Relaxed crystal structures

Mn2Fe4GeSi (R-3m), relaxed in r2SCAN:
{"group": "R-3m", "cell": {"a": 4.038, "c": 19.811}, "sites": [["Mn", "6c", 0, 0, 0.247], ["Fe", "6c", 0, 0, 0.1254], ["Fe", "6c", 0, 0, 0.3763], ["Ge", "3a", 0, 0, 0], ["Si", "3b", 0, 0, 0.5]]}

Mn3Fe8AlS16 (P-4m2), relaxed in r2SCAN:
{"group": "P-4m2", "cell": {"a": 7.128, "c": 10.083}, "sites": [["Al", "1a", 0, 0, 0], ["Mn", "1c", 0.5, 0.5, 0.5], ["Mn", "2g", 0, 0.5, 0.2515], ["Fe", "4j", 0.2499, 0, 0.3768], ["Fe", "4k", 0.2564, 0.5, 0.8765], ["S", "4j", 0.2608, 0, 0.1295], ["S", "4k", 0.2364, 0.5, 0.6331], ["S", "4k", 0.2619, 0.5, 0.1191], ["S", "4j", 0.2369, 0, 0.618]]}

LiMn2Fe4S8 (P-42m), relaxed in r2SCAN:
{"group": "P-42m", "cell": {"a": 5.344, "c": 10.734}, "sites": [["Mn", "1a", 0, 0, 0], ["Mn", "1b", 0.5, 0.5, 0.5], ["Li", "1c", 0, 0, 0.5], ["Fe", "4m", 0, 0.5, 0.2431], ["S", "4n", 0.2544, 0.2544, 0.1294], ["S", "4n", 0.2514, 0.2514, 0.6359]]}

ZnMnFe2S4 (I-42m), relaxed in r2SCAN:
{"group": "I-42m", "cell": {"a": 5.443, "c": 10.704}, "sites": [["Mn", "2a", 0, 0, 0], ["Zn", "2b", 0, 0, 0.5], ["Fe", "4d", 0, 0.5, 0.25], ["S", "8i", 0.254, 0.254, 0.1276]]}

Mn2Fe4AlS8 (Amm2), relaxed in r2SCAN:
{"group": "Amm2", "cell": {"a": 7.568, "b": 7.564, "c": 10.637}, "sites": [["Al", "2a", 0, 0, 0], ["Mn", "2a", 0, 0, 0.5025], ["Mn", "2b", 0.5, 0, 0.9883], ["Fe", "8f", 0.2624, 0.2659, 0.2478], ["S", "4c", 0.2416, 0, 0.1262], ["S", "4c", 0.2608, 0, 0.6203], ["S", "4d", 0, 0.24, 0.8709], ["S", "4e", 0.5, 0.2655, 0.872]]}

Mn2Fe4AlS8 (C2), relaxed in r2SCAN:
{"group": "C2", "cell": {"a": 7.534, "b": 10.792, "c": 7.525, "beta": 89.94}, "sites": [["Al", "2a", 0, 0, 0], ["Fe", "2a", 0, 0.5068, 0], ["Fe", "2b", 0, 0.981, 0.5], ["Fe", "4c", 0.2647, 0.2456, 0.2599], ["Mn", "4c", 0.2565, 0.2477, 0.7461], ["S", "4c", 0.0076, 0.119, 0.2486], ["S", "4c", -0.0057, 0.6173, 0.2538], ["S", "4c", 0.2466, 0.8782, 0.9931], ["S", "4c", 0.2576, 0.8734, 0.5095]]}

Mn3Fe8SiS16 (P-4m2), relaxed in r2SCAN:
{"group": "P-4m2", "cell": {"a": 7.094, "c": 10.093}, "sites": [["Si", "1a", 0, 0, 0], ["Mn", "1c", 0.5, 0.5, 0.5], ["Mn", "2g", 0, 0.5, 0.2519], ["Fe", "4j", 0.2495, 0, 0.38], ["Fe", "4k", 0.2597, 0.5, 0.8798], ["S", "4j", 0.2496, 0, 0.1237], ["S", "4k", 0.2349, 0.5, 0.638], ["S", "4k", 0.2604, 0.5, 0.1192], ["S", "4j", 0.2377, 0, 0.6176]]}

Mn3Fe8AlS16 (P2/m), relaxed in r2SCAN:
{"group": "P2/m", "cell": {"a": 7.107, "b": 7.015, "c": 9.996, "beta": 90.15}, "sites": [["Mn", "1a", 0, 0, 0], ["Mn", "1d", 0.5, 0, 0], ["Mn", "1f", 0, 0.5, 0.5], ["Fe", "2m", 0.2556, 0, 0.3752], ["Fe", "2n", 0.2498, 0.5, 0.1247], ["Fe", "4o", 0.2469, 0.2487, 0.7522], ["Al", "1h", 0.5, 0.5, 0.5], ["S", "2m", 0.0074, 0, 0.7493], ["S", "2m", 0.4892, 0, 0.7525], ["S", "2n", 0.0084, 0.5, 0.7494], ["S", "2n", 0.4875, 0.5, 0.7417], ["S", "4o", 0.2509, 0.2442, 0.9933], ["S", "4o", 0.2545, 0.2623, 0.5076]]}

Mn3Fe8AlS16 (Pm), relaxed in r2SCAN:
{"group": "Pm", "cell": {"a": 7.078, "b": 7.031, "c": 10.033, "beta": 89.55}, "sites": [["Al", "1a", 0, 0, 0], ["Fe", "1b", 0.5022, 0.5, 0.4984], ["Fe", "1b", -0.0045, 0.5, 0.2487], ["Fe", "1a", 0.5037, 0, 0.7497], ["Fe", "1a", 0.2327, 0, 0.3878], ["Mn", "1a", 0.742, 0, 0.3744], ["Mn", "1b", 0.2501, 0.5, 0.8731], ["Mn", "1b", 0.7481, 0.5, 0.8724], ["Fe", "2c", 0.0049, 0.246, 0.6139], ["Fe", "2c", 0.494, 0.2555, 0.1274], ["S", "1a", 0.2575, 0, 0.1326], ["S", "1a", 0.7339, 0, 0.1277], ["S", "2c", -0.0019, 0.2595, 0.8652], ["S", "1b", 0.2405, 0.5, 0.6249], ["S", "1b", 0.761, 0.5, 0.6253], ["S", "2c", 0.4905, 0.2419, 0.369], ["S", "1b", 0.254, 0.5, 0.1214], ["S", "1b", 0.7365, 0.5, 0.123], ["S", "2c", 0.4997, 0.2597, 0.8818], ["S", "1a", 0.246, 0, 0.6233], ["S", "1a", 0.7627, 0, 0.6204], ["S", "2c", -0.0018, 0.243, 0.3774]]}
